Relaxed structures from a DFT study of the reaction Ge2H6(g) → Ge2H5* + H* (dissociative adsorption) at two neighbouring atoms of a step's edge (bare Si and bare Si) on otherwise H-covered Si(001)-2×1 with unrebonded SB steps

They can include metastable forms and reference structures, such as a clean host or a free molecule. Learned potentials proposed many of the starting structures, and made any amorphous part.

A slab (Ge2H104Si204), relaxed in r2SCAN+rVV10 with the first 128 atoms held:
310
Lattice="15.3748 0 0 0 30.7495 0 0 0 27.5" pbc="T T F"
H 1.922 0.789 6
H 5.766 0.789 6
H 9.609 0.789 6
H 13.453 0.789 6
H 1.922 3.055 6
H 5.766 3.055 6
H 9.609 3.055 6
H 13.453 3.055 6
H 1.922 4.633 6
H 5.766 4.633 6
H 9.609 4.633 6
H 13.453 4.633 6
H 1.922 6.899 6
H 5.766 6.899 6
H 9.609 6.899 6
H 13.453 6.899 6
H 1.922 8.476 6
H 5.766 8.476 6
H 9.609 8.476 6
H 13.453 8.476 6
H 1.922 10.742 6
H 5.766 10.742 6
H 9.609 10.742 6
H 13.453 10.742 6
H 1.922 12.32 6
H 5.766 12.32 6
H 9.609 12.32 6
H 13.453 12.32 6
H 1.922 14.586 6
H 5.766 14.586 6
H 9.609 14.586 6
H 13.453 14.586 6
H 1.922 16.164 6
H 5.766 16.164 6
H 9.609 16.164 6
H 13.453 16.164 6
H 1.922 18.43 6
H 5.766 18.43 6
H 9.609 18.43 6
H 13.453 18.43 6
H 1.922 20.007 6
H 5.766 20.007 6
H 9.609 20.007 6
H 13.453 20.007 6
H 1.922 22.273 6
H 5.766 22.273 6
H 9.609 22.273 6
H 13.453 22.273 6
H 1.922 23.851 6
H 5.766 23.851 6
H 9.609 23.851 6
H 13.453 23.851 6
H 1.922 26.117 6
H 5.766 26.117 6
H 9.609 26.117 6
H 13.453 26.117 6
H 1.922 27.695 6
H 5.766 27.695 6
H 9.609 27.695 6
H 13.453 27.695 6
H 1.922 29.961 6
H 5.766 29.961 6
H 9.609 29.961 6
H 13.453 29.961 6
Si 1.922 1.922 6.968
Si 5.766 1.922 6.968
Si 9.609 1.922 6.968
Si 13.453 1.922 6.968
Si 1.922 5.766 6.968
Si 5.766 5.766 6.968
Si 9.609 5.766 6.968
Si 13.453 5.766 6.968
Si 1.922 9.609 6.968
Si 5.766 9.609 6.968
Si 9.609 9.609 6.968
Si 13.453 9.609 6.968
Si 1.922 13.453 6.968
Si 5.766 13.453 6.968
Si 9.609 13.453 6.968
Si 13.453 13.453 6.968
Si 1.922 17.297 6.968
Si 5.766 17.297 6.968
Si 9.609 17.297 6.968
Si 13.453 17.297 6.968
Si 1.922 21.14 6.968
Si 5.766 21.14 6.968
Si 9.609 21.14 6.968
Si 13.453 21.14 6.968
Si 1.922 24.984 6.968
Si 5.766 24.984 6.968
Si 9.609 24.984 6.968
Si 13.453 24.984 6.968
Si 1.922 28.828 6.968
Si 5.766 28.828 6.968
Si 9.609 28.828 6.968
Si 13.453 28.828 6.968
Si 0 1.922 8.327
Si 3.844 1.922 8.327
Si 7.687 1.922 8.327
Si 11.531 1.922 8.327
Si 0 5.766 8.327
Si 3.844 5.766 8.327
Si 7.687 5.766 8.327
Si 11.531 5.766 8.327
Si 0 9.609 8.327
Si 3.844 9.609 8.327
Si 7.687 9.609 8.327
Si 11.531 9.609 8.327
Si 0 13.453 8.327
Si 3.844 13.453 8.327
Si 7.687 13.453 8.327
Si 11.531 13.453 8.327
Si 0 17.297 8.327
Si 3.844 17.297 8.327
Si 7.687 17.297 8.327
Si 11.531 17.297 8.327
Si 0 21.14 8.327
Si 3.844 21.14 8.327
Si 7.687 21.14 8.327
Si 11.531 21.14 8.327
Si 0 24.984 8.327
Si 3.844 24.984 8.327
Si 7.687 24.984 8.327
Si 11.531 24.984 8.327
Si 0 28.828 8.327
Si 3.844 28.828 8.327
Si 7.687 28.828 8.327
Si 11.531 28.828 8.327
Si 0 0.001 9.624
Si 3.844 0.002 9.624
Si 7.687 0.002 9.624
Si 11.531 0.002 9.624
Si 0.008 7.685 9.622
Si 3.85 7.686 9.624
Si 7.689 7.687 9.625
Si 11.53 7.686 9.625
Si 0.004 3.843 9.743
Si 3.845 3.843 9.744
Si 7.687 3.843 9.743
Si 11.531 3.843 9.744
Si 3.875 11.516 9.719
Si 7.665 11.51 9.717
Si 11.537 11.517 9.714
Si 15.368 11.514 9.712
Si 3.874 15.37 9.69
Si 7.653 15.373 9.687
Si 11.543 15.369 9.687
Si 15.358 15.367 9.691
Si 3.878 19.219 9.681
Si 7.648 19.22 9.679
Si 11.562 19.218 9.682
Si 15.342 19.219 9.681
Si 3.863 23.065 9.686
Si 7.666 23.066 9.686
Si 11.55 23.065 9.687
Si 15.354 23.065 9.687
Si 3.86 26.923 9.714
Si 7.67 26.924 9.714
Si 11.548 26.923 9.714
Si 15.358 26.923 9.714
Si 1.922 0.02 10.932
Si 5.766 0.006 10.932
Si 9.609 0.021 10.932
Si 13.453 0.004 10.932
Si 1.929 7.665 10.931
Si 5.77 7.687 10.938
Si 9.61 7.675 10.937
Si 13.46 7.67 10.923
Si 9.602 19.226 10.948
Si 1.928 15.326 10.993
Si 9.601 15.336 10.99
Si 1.922 19.217 10.953
Si 1.921 23.108 10.994
Si 9.607 23.112 10.994
Si 9.608 3.841 11.149
Si 13.456 3.836 11.145
Si 1.93 11.446 11.052
Si 9.605 11.462 11.059
Si 13.452 11.496 11.122
Si 5.767 15.359 11.122
Si 13.442 15.387 11.103
Si 5.763 19.216 11.125
Si 13.453 19.219 11.121
Si 13.452 23.05 11.1
Si 5.764 23.051 11.099
Si 5.765 26.919 11.14
Si 13.453 26.917 11.14
Si 1.922 26.993 11.052
Si 9.609 26.995 11.051
Si 1.925 3.842 11.153
Si 5.766 3.844 11.151
Si 5.772 11.545 11.162
Si 1.945 13.384 12.337
Si 9.431 13.395 12.347
Si 1.925 17.285 12.268
Si 9.588 17.297 12.259
Si 1.921 21.149 12.268
Si 9.604 21.154 12.267
Si 1.921 25.053 12.334
Si 9.607 25.057 12.334
Si 1.923 1.83 12.416
Si 5.766 1.826 12.411
Si 9.609 1.831 12.416
Si 13.454 1.822 12.411
Si 1.93 5.854 12.415
Si 5.77 5.862 12.41
Si 9.603 5.853 12.409
Si 13.462 5.851 12.403
Si 1.934 9.488 12.396
Si 5.774 9.514 12.408
Si 9.603 9.501 12.408
Si 13.467 9.49 12.396
Si 1.922 28.948 12.399
Si 5.766 28.935 12.407
Si 9.609 28.95 12.399
Si 13.453 28.933 12.408
Si 13.484 13.445 12.49
Si 5.77 17.29 12.514
Si 13.455 17.297 12.524
Si 5.764 21.142 12.519
Si 13.451 21.141 12.523
Si 5.764 24.956 12.495
Si 13.452 24.955 12.496
Si 5.866 13.481 12.562
Si 0 1.209 13.628
Si 3.845 1.21 13.628
Si 7.687 1.21 13.628
Si 11.532 1.21 13.628
Si 0.005 6.47 13.624
Si 3.85 6.479 13.629
Si 7.688 6.478 13.631
Si 11.535 6.454 13.611
Si 0.013 8.88 13.616
Si 3.854 8.89 13.624
Si 7.686 8.892 13.634
Si 11.541 8.858 13.589
Si 11.39 13.678 13.565
Si 0.001 29.547 13.624
Si 3.844 29.548 13.624
Si 7.688 29.548 13.623
Si 11.531 29.548 13.623
Si 11.411 17.337 13.735
Si 0.096 13.477 13.781
Si 3.814 13.475 13.757
Si 0.114 17.296 13.762
Si 3.739 17.296 13.758
Si 7.79 17.276 13.769
Si 0.11 21.137 13.761
Si 3.732 21.138 13.76
Si 7.794 21.138 13.762
Si 11.416 21.148 13.759
Si 0.07 24.955 13.768
Si 3.772 24.956 13.768
Si 7.756 24.959 13.768
Si 11.458 24.962 13.768
Si 7.765 13.196 13.983
H 11.15 12.275 14.527
H 0.105 12.252 14.643
H 3.754 12.268 14.643
H 0.086 26.172 14.641
H 3.754 26.173 14.64
H 7.772 26.178 14.638
H 11.444 26.181 14.636
Si 8.341 15.302 14.933
H 3.847 1.738 15.025
H 7.685 1.739 15.025
H 11.535 1.739 15.024
H 15.371 1.738 15.025
H 3.85 5.948 15.025
H 7.69 5.938 15.024
H 11.542 5.948 15.016
H 15.372 5.946 15.023
H 11.584 9.348 15
H 0.017 9.407 15.013
H 3.835 9.417 15.02
H 7.693 9.408 15.035
Si 0.731 15.391 15.001
Si 3.144 15.377 14.987
Si 10.752 15.45 14.964
Si 0.72 19.218 14.98
Si 3.127 19.215 14.976
Si 8.391 19.209 14.974
Si 10.798 19.235 14.98
Si 0.716 23.048 14.996
Si 3.127 23.048 14.995
Si 8.4 23.051 14.994
Si 10.811 23.056 14.995
H 0.008 29.018 15.019
H 3.836 29.019 15.019
H 7.696 29.019 15.019
H 11.523 29.02 15.019
H 9.871 10.723 15.967
Ge 10.765 11.941 16.109
H 13.728 10.622 16.252
H 11.398 15.367 16.31
H 0.189 15.404 16.393
H 3.668 15.408 16.385
H 7.908 15.435 16.361
H 0.181 19.216 16.372
H 3.662 19.218 16.371
H 7.864 19.226 16.371
H 11.347 19.219 16.369
H 0.179 23.03 16.389
H 3.662 23.03 16.388
H 7.866 23.035 16.388
H 11.348 23.035 16.388
H 9.993 13.148 16.618
H 13.673 13.034 16.904
Ge 12.977 11.687 17.029
H 12.842 11.299 18.495

A slab (Ge2H104Si204), relaxed in r2SCAN+rVV10 with the first 128 atoms held:
310
Lattice="15.3748 0 0 0 30.7495 0 0 0 27.5" pbc="T T F"
H 1.922 0.789 6
H 5.766 0.789 6
H 9.609 0.789 6
H 13.453 0.789 6
H 1.922 3.055 6
H 5.766 3.055 6
H 9.609 3.055 6
H 13.453 3.055 6
H 1.922 4.633 6
H 5.766 4.633 6
H 9.609 4.633 6
H 13.453 4.633 6
H 1.922 6.899 6
H 5.766 6.899 6
H 9.609 6.899 6
H 13.453 6.899 6
H 1.922 8.476 6
H 5.766 8.476 6
H 9.609 8.476 6
H 13.453 8.476 6
H 1.922 10.742 6
H 5.766 10.742 6
H 9.609 10.742 6
H 13.453 10.742 6
H 1.922 12.32 6
H 5.766 12.32 6
H 9.609 12.32 6
H 13.453 12.32 6
H 1.922 14.586 6
H 5.766 14.586 6
H 9.609 14.586 6
H 13.453 14.586 6
H 1.922 16.164 6
H 5.766 16.164 6
H 9.609 16.164 6
H 13.453 16.164 6
H 1.922 18.43 6
H 5.766 18.43 6
H 9.609 18.43 6
H 13.453 18.43 6
H 1.922 20.007 6
H 5.766 20.007 6
H 9.609 20.007 6
H 13.453 20.007 6
H 1.922 22.273 6
H 5.766 22.273 6
H 9.609 22.273 6
H 13.453 22.273 6
H 1.922 23.851 6
H 5.766 23.851 6
H 9.609 23.851 6
H 13.453 23.851 6
H 1.922 26.117 6
H 5.766 26.117 6
H 9.609 26.117 6
H 13.453 26.117 6
H 1.922 27.695 6
H 5.766 27.695 6
H 9.609 27.695 6
H 13.453 27.695 6
H 1.922 29.961 6
H 5.766 29.961 6
H 9.609 29.961 6
H 13.453 29.961 6
Si 1.922 1.922 6.968
Si 5.766 1.922 6.968
Si 9.609 1.922 6.968
Si 13.453 1.922 6.968
Si 1.922 5.766 6.968
Si 5.766 5.766 6.968
Si 9.609 5.766 6.968
Si 13.453 5.766 6.968
Si 1.922 9.609 6.968
Si 5.766 9.609 6.968
Si 9.609 9.609 6.968
Si 13.453 9.609 6.968
Si 1.922 13.453 6.968
Si 5.766 13.453 6.968
Si 9.609 13.453 6.968
Si 13.453 13.453 6.968
Si 1.922 17.297 6.968
Si 5.766 17.297 6.968
Si 9.609 17.297 6.968
Si 13.453 17.297 6.968
Si 1.922 21.14 6.968
Si 5.766 21.14 6.968
Si 9.609 21.14 6.968
Si 13.453 21.14 6.968
Si 1.922 24.984 6.968
Si 5.766 24.984 6.968
Si 9.609 24.984 6.968
Si 13.453 24.984 6.968
Si 1.922 28.828 6.968
Si 5.766 28.828 6.968
Si 9.609 28.828 6.968
Si 13.453 28.828 6.968
Si 0 1.922 8.327
Si 3.844 1.922 8.327
Si 7.687 1.922 8.327
Si 11.531 1.922 8.327
Si 0 5.766 8.327
Si 3.844 5.766 8.327
Si 7.687 5.766 8.327
Si 11.531 5.766 8.327
Si 0 9.609 8.327
Si 3.844 9.609 8.327
Si 7.687 9.609 8.327
Si 11.531 9.609 8.327
Si 0 13.453 8.327
Si 3.844 13.453 8.327
Si 7.687 13.453 8.327
Si 11.531 13.453 8.327
Si 0 17.297 8.327
Si 3.844 17.297 8.327
Si 7.687 17.297 8.327
Si 11.531 17.297 8.327
Si 0 21.14 8.327
Si 3.844 21.14 8.327
Si 7.687 21.14 8.327
Si 11.531 21.14 8.327
Si 0 24.984 8.327
Si 3.844 24.984 8.327
Si 7.687 24.984 8.327
Si 11.531 24.984 8.327
Si 0 28.828 8.327
Si 3.844 28.828 8.327
Si 7.687 28.828 8.327
Si 11.531 28.828 8.327
Si 0 0.002 9.624
Si 3.843 0.001 9.624
Si 7.688 0.001 9.624
Si 11.531 0.002 9.624
Si 3.835 7.684 9.62
Si 7.689 7.686 9.624
Si 11.532 7.686 9.623
Si 15.37 7.686 9.625
Si 0 3.843 9.744
Si 3.838 3.842 9.742
Si 7.688 3.842 9.743
Si 11.533 3.842 9.741
Si 3.853 11.514 9.715
Si 7.682 11.518 9.716
Si 11.552 11.511 9.72
Si 15.344 11.516 9.721
Si 3.858 15.368 9.691
Si 7.677 15.368 9.69
Si 11.558 15.37 9.694
Si 15.343 15.369 9.691
Si 3.876 19.22 9.681
Si 7.655 19.219 9.68
Si 11.573 19.222 9.676
Si 15.343 19.22 9.679
Si 3.864 23.066 9.686
Si 7.669 23.066 9.687
Si 11.553 23.066 9.686
Si 15.356 23.066 9.685
Si 3.861 26.924 9.714
Si 7.671 26.924 9.714
Si 11.549 26.924 9.714
Si 15.358 26.924 9.714
Si 1.922 0.02 10.932
Si 5.765 0.003 10.932
Si 9.609 0.02 10.932
Si 13.453 0.007 10.932
Si 1.917 7.667 10.933
Si 5.758 7.667 10.919
Si 9.612 7.669 10.933
Si 13.45 7.687 10.937
Si 9.616 19.232 10.94
Si 1.915 15.326 10.995
Si 9.61 15.323 11.01
Si 1.922 19.218 10.953
Si 1.923 23.109 10.994
Si 9.612 23.114 10.993
Si 5.76 3.832 11.141
Si 9.613 3.836 11.145
Si 1.914 11.445 11.054
Si 5.769 11.498 11.127
Si 9.613 11.457 11.065
Si 5.775 15.391 11.1
Si 13.449 15.359 11.123
Si 5.764 19.223 11.12
Si 13.458 19.221 11.121
Si 5.767 23.052 11.099
Si 13.455 23.054 11.099
Si 5.766 26.919 11.139
Si 13.454 26.92 11.139
Si 1.922 26.994 11.052
Si 9.61 26.996 11.05
Si 1.92 3.842 11.153
Si 13.453 3.844 11.151
Si 13.446 11.546 11.165
Si 9.631 17.305 12.249
Si 1.899 13.383 12.34
Si 1.92 17.286 12.267
Si 1.923 21.15 12.267
Si 9.614 21.156 12.265
Si 1.923 25.055 12.334
Si 9.612 25.059 12.332
Si 1.921 1.83 12.416
Si 5.764 1.821 12.41
Si 9.61 1.83 12.415
Si 13.453 1.826 12.411
Si 5.753 5.846 12.395
Si 9.62 5.846 12.402
Si 1.916 5.855 12.415
Si 13.45 5.862 12.41
Si 1.914 9.488 12.4
Si 5.753 9.485 12.393
Si 9.616 9.491 12.406
Si 13.445 9.513 12.409
Si 9.775 13.372 12.386
Si 1.921 28.949 12.399
Si 5.765 28.933 12.408
Si 9.61 28.949 12.399
Si 13.453 28.935 12.407
Si 5.732 13.453 12.493
Si 5.762 17.302 12.521
Si 13.453 17.296 12.506
Si 5.767 21.145 12.523
Si 13.455 21.145 12.518
Si 5.767 24.957 12.495
Si 13.455 24.958 12.494
Si 13.351 13.483 12.568
Si -0.001 1.21 13.628
Si 3.844 1.209 13.628
Si 7.687 1.21 13.627
Si 11.532 1.21 13.628
Si 7.684 6.435 13.596
Si 3.841 6.469 13.625
Si 11.531 6.474 13.63
Si 15.37 6.478 13.629
Si 7.678 8.834 13.576
Si 3.837 8.88 13.62
Si 11.532 8.888 13.634
Si 15.366 8.89 13.625
Si 7.813 13.704 13.586
Si 0 29.548 13.624
Si 3.843 29.547 13.624
Si 7.688 29.548 13.623
Si 11.531 29.548 13.623
Si 7.81 17.364 13.723
Si 0.03 13.477 13.76
Si 3.748 13.482 13.785
Si 0.105 17.299 13.757
Si 3.73 17.3 13.762
Si 11.432 17.294 13.751
Si 0.112 21.14 13.76
Si 3.734 21.141 13.761
Si 11.425 21.145 13.76
Si 7.803 21.16 13.758
Si 0.072 24.959 13.768
Si 3.774 24.958 13.768
Si 7.76 24.97 13.766
Si 11.463 24.964 13.766
Si 11.461 13.203 14.009
H 0.088 12.272 14.648
H 0.09 26.176 14.639
H 3.757 26.175 14.64
H 7.775 26.193 14.63
H 11.447 26.183 14.635
H 3.75 12.262 14.652
H 7.972 12.432 14.754
Si 10.89 15.326 14.918
Si 8.479 15.486 14.95
H 3.848 1.738 15.025
H 7.683 1.739 15.023
H 11.534 1.739 15.024
H 15.371 1.739 15.025
H 3.85 5.941 15.022
H 7.678 5.935 15.004
H 11.528 5.933 15.022
H 15.369 5.947 15.025
H 7.636 9.283 14.994
H 0.008 9.416 15.021
H 3.847 9.413 15.016
H 11.523 9.406 15.034
Si 0.699 15.382 14.987
Si 3.112 15.397 15.002
Si 0.716 19.218 14.976
Si 3.123 19.221 14.979
Si 10.829 19.217 14.97
Si 8.423 19.251 14.979
Si 0.717 23.05 14.995
Si 3.128 23.051 14.996
Si 8.408 23.067 14.995
Si 10.82 23.057 14.993
H 0.008 29.018 15.019
H 3.835 29.017 15.019
H 7.696 29.02 15.019
H 11.523 29.019 15.019
H 9.4 10.749 15.83
Ge 8.307 11.733 16.204
H 7.832 15.423 16.295
H 11.334 15.495 16.339
H 6.96 11.045 16.411
H 0.174 15.413 16.384
H 3.653 15.41 16.394
H 0.182 19.22 16.37
H 3.662 19.219 16.372
H 7.872 19.222 16.367
H 11.359 19.226 16.367
H 0.181 23.032 16.388
H 3.664 23.032 16.389
H 7.871 23.041 16.387
H 11.354 23.039 16.387
H 9.984 14.133 17.736
Ge 8.827 13.204 18.031
H 7.578 13.964 18.442
H 9.205 12.216 19.133

A slab (Ge2H104Si204), relaxed in r2SCAN+rVV10 with the first 128 atoms held:
310
Lattice="15.3748 0 0 0 30.7495 0 0 0 27.5" pbc="T T F"
H 1.922 0.789 6
H 5.766 0.789 6
H 9.609 0.789 6
H 13.453 0.789 6
H 1.922 3.055 6
H 5.766 3.055 6
H 9.609 3.055 6
H 13.453 3.055 6
H 1.922 4.633 6
H 5.766 4.633 6
H 9.609 4.633 6
H 13.453 4.633 6
H 1.922 6.899 6
H 5.766 6.899 6
H 9.609 6.899 6
H 13.453 6.899 6
H 1.922 8.476 6
H 5.766 8.476 6
H 9.609 8.476 6
H 13.453 8.476 6
H 1.922 10.742 6
H 5.766 10.742 6
H 9.609 10.742 6
H 13.453 10.742 6
H 1.922 12.32 6
H 5.766 12.32 6
H 9.609 12.32 6
H 13.453 12.32 6
H 1.922 14.586 6
H 5.766 14.586 6
H 9.609 14.586 6
H 13.453 14.586 6
H 1.922 16.164 6
H 5.766 16.164 6
H 9.609 16.164 6
H 13.453 16.164 6
H 1.922 18.43 6
H 5.766 18.43 6
H 9.609 18.43 6
H 13.453 18.43 6
H 1.922 20.007 6
H 5.766 20.007 6
H 9.609 20.007 6
H 13.453 20.007 6
H 1.922 22.273 6
H 5.766 22.273 6
H 9.609 22.273 6
H 13.453 22.273 6
H 1.922 23.851 6
H 5.766 23.851 6
H 9.609 23.851 6
H 13.453 23.851 6
H 1.922 26.117 6
H 5.766 26.117 6
H 9.609 26.117 6
H 13.453 26.117 6
H 1.922 27.695 6
H 5.766 27.695 6
H 9.609 27.695 6
H 13.453 27.695 6
H 1.922 29.961 6
H 5.766 29.961 6
H 9.609 29.961 6
H 13.453 29.961 6
Si 1.922 1.922 6.968
Si 5.766 1.922 6.968
Si 9.609 1.922 6.968
Si 13.453 1.922 6.968
Si 1.922 5.766 6.968
Si 5.766 5.766 6.968
Si 9.609 5.766 6.968
Si 13.453 5.766 6.968
Si 1.922 9.609 6.968
Si 5.766 9.609 6.968
Si 9.609 9.609 6.968
Si 13.453 9.609 6.968
Si 1.922 13.453 6.968
Si 5.766 13.453 6.968
Si 9.609 13.453 6.968
Si 13.453 13.453 6.968
Si 1.922 17.297 6.968
Si 5.766 17.297 6.968
Si 9.609 17.297 6.968
Si 13.453 17.297 6.968
Si 1.922 21.14 6.968
Si 5.766 21.14 6.968
Si 9.609 21.14 6.968
Si 13.453 21.14 6.968
Si 1.922 24.984 6.968
Si 5.766 24.984 6.968
Si 9.609 24.984 6.968
Si 13.453 24.984 6.968
Si 1.922 28.828 6.968
Si 5.766 28.828 6.968
Si 9.609 28.828 6.968
Si 13.453 28.828 6.968
Si 0 1.922 8.327
Si 3.844 1.922 8.327
Si 7.687 1.922 8.327
Si 11.531 1.922 8.327
Si 0 5.766 8.327
Si 3.844 5.766 8.327
Si 7.687 5.766 8.327
Si 11.531 5.766 8.327
Si 0 9.609 8.327
Si 3.844 9.609 8.327
Si 7.687 9.609 8.327
Si 11.531 9.609 8.327
Si 0 13.453 8.327
Si 3.844 13.453 8.327
Si 7.687 13.453 8.327
Si 11.531 13.453 8.327
Si 0 17.297 8.327
Si 3.844 17.297 8.327
Si 7.687 17.297 8.327
Si 11.531 17.297 8.327
Si 0 21.14 8.327
Si 3.844 21.14 8.327
Si 7.687 21.14 8.327
Si 11.531 21.14 8.327
Si 0 24.984 8.327
Si 3.844 24.984 8.327
Si 7.687 24.984 8.327
Si 11.531 24.984 8.327
Si 0 28.828 8.327
Si 3.844 28.828 8.327
Si 7.687 28.828 8.327
Si 11.531 28.828 8.327
Si 0 0.002 9.624
Si 3.843 0.002 9.624
Si 7.687 0.001 9.624
Si 11.531 0.001 9.624
Si 3.838 7.685 9.624
Si 7.68 7.684 9.621
Si 11.528 7.685 9.625
Si 15.37 7.686 9.625
Si 0.002 3.842 9.742
Si 3.841 3.843 9.744
Si 7.683 3.841 9.741
Si 11.529 3.842 9.743
Si 3.86 11.513 9.716
Si 7.674 11.514 9.72
Si 11.548 11.513 9.719
Si 15.353 11.513 9.72
Si 3.871 15.372 9.687
Si 7.684 15.367 9.698
Si 11.552 15.37 9.69
Si 15.365 15.375 9.68
Si 3.877 19.219 9.681
Si 7.651 19.22 9.679
Si 11.566 19.219 9.681
Si 15.342 19.22 9.681
Si 3.863 23.066 9.686
Si 7.666 23.066 9.685
Si 11.551 23.066 9.686
Si 15.355 23.066 9.686
Si 3.86 26.924 9.714
Si 7.669 26.924 9.713
Si 11.548 26.924 9.714
Si 15.358 26.924 9.714
Si 1.921 0.021 10.932
Si 5.765 0.006 10.932
Si 9.609 0.017 10.932
Si 13.453 0.005 10.932
Si 1.916 7.667 10.933
Si 5.759 7.678 10.93
Si 9.6 7.653 10.925
Si 13.449 7.684 10.937
Si 9.607 19.22 10.947
Si 1.929 15.331 10.993
Si 9.625 15.301 11.028
Si 1.922 19.22 10.953
Si 1.922 23.111 10.994
Si 9.608 23.11 10.991
Si 9.608 26.994 11.05
Si 5.762 3.841 11.149
Si 9.602 3.831 11.143
Si 13.455 3.836 11.143
Si 1.92 11.444 11.054
Si 9.613 11.432 11.065
Si 5.767 11.519 11.143
Si 5.774 15.387 11.101
Si 13.465 15.403 11.084
Si 5.765 19.222 11.123
Si 13.456 19.228 11.122
Si 5.765 23.053 11.098
Si 13.453 23.056 11.099
Si 5.765 26.92 11.139
Si 13.453 26.921 11.139
Si 1.921 26.994 11.052
Si 1.92 3.843 11.153
Si 13.447 11.522 11.155
Si 1.929 13.386 12.333
Si 1.924 17.289 12.268
Si 9.608 17.291 12.262
Si 1.922 21.152 12.268
Si 9.608 21.153 12.265
Si 1.921 25.056 12.334
Si 9.608 25.056 12.33
Si 1.921 1.831 12.416
Si 5.764 1.824 12.411
Si 9.607 1.826 12.414
Si 13.453 1.824 12.41
Si 9.594 5.836 12.4
Si 1.917 5.855 12.416
Si 5.758 5.858 12.408
Si 13.456 5.85 12.399
Si 1.913 9.487 12.402
Si 5.757 9.498 12.404
Si 9.597 9.467 12.397
Si 13.439 9.499 12.427
Si 9.633 13.342 12.394
Si 1.921 28.949 12.399
Si 5.765 28.934 12.407
Si 9.609 28.947 12.4
Si 13.453 28.935 12.408
Si 5.774 13.483 12.5
Si 13.466 13.512 12.481
Si 5.766 17.3 12.519
Si 13.458 17.307 12.516
Si 5.765 21.146 12.52
Si 13.454 21.15 12.521
Si 5.764 24.958 12.494
Si 13.453 24.96 12.495
Si -0.001 1.21 13.628
Si 3.843 1.21 13.629
Si 7.685 1.208 13.628
Si 11.531 1.21 13.627
Si 11.522 6.429 13.603
Si 3.839 6.475 13.628
Si 7.68 6.464 13.623
Si 15.368 6.472 13.629
Si 11.508 8.826 13.609
Si 3.836 8.887 13.624
Si 7.674 8.874 13.62
Si 15.368 8.884 13.631
Si 0 29.548 13.624
Si 3.842 29.548 13.624
Si 7.687 29.547 13.624
Si 11.53 29.548 13.623
Si 11.422 17.355 13.746
Si 0.078 13.489 13.764
Si 3.779 13.484 13.77
Si 7.757 13.479 13.794
Si 11.512 13.538 13.803
Si 0.113 17.301 13.761
Si 3.735 17.302 13.761
Si 7.797 17.31 13.756
Si 0.111 21.143 13.761
Si 3.733 21.143 13.76
Si 7.798 21.148 13.759
Si 11.419 21.168 13.757
Si 0.071 24.96 13.768
Si 3.772 24.96 13.768
Si 7.757 24.963 13.765
Si 11.458 24.975 13.765
H 0.09 12.267 14.627
H 3.76 12.267 14.641
H 0.088 26.178 14.639
H 3.756 26.177 14.638
H 7.774 26.183 14.633
H 11.44 26.201 14.623
H 7.74 12.274 14.682
H 3.846 1.738 15.025
H 7.685 1.738 15.024
H 11.533 1.74 15.023
H 15.37 1.739 15.025
H 3.843 5.946 15.024
H 7.681 5.934 15.019
H 11.523 5.909 15.003
H 15.364 5.939 15.023
H 11.456 9.272 15.028
H 0.01 9.41 15.028
H 3.834 9.416 15.019
H 7.672 9.399 15.016
Si 0.719 15.392 14.998
Si 3.131 15.392 14.997
Si 8.406 15.407 14.994
Si 10.813 15.461 14.968
Si 0.72 19.222 14.979
Si 3.127 19.222 14.979
Si 8.406 19.23 14.977
Si 10.812 19.257 14.977
Si 0.716 23.053 14.996
Si 3.128 23.053 14.996
Si 8.402 23.059 14.994
Si 10.813 23.073 14.995
H 0.008 29.018 15.019
H 3.835 29.018 15.019
H 7.694 29.017 15.019
H 11.523 29.02 15.019
H 12.944 10.99 15.351
Ge 12.048 12.18 15.686
H 9.328 10.489 16.354
H 0.182 15.407 16.39
H 3.669 15.411 16.389
H 7.886 15.434 16.392
H 11.346 15.458 16.364
H 0.183 19.221 16.372
H 3.664 19.222 16.372
H 7.868 19.228 16.37
H 11.354 19.241 16.368
H 0.18 23.034 16.389
H 3.664 23.034 16.388
H 7.865 23.038 16.387
H 11.351 23.044 16.387
H 12.92 13.145 16.506
Ge 10.144 11.583 17.027
H 9.26 12.818 17.188
H 10.573 11.108 18.411
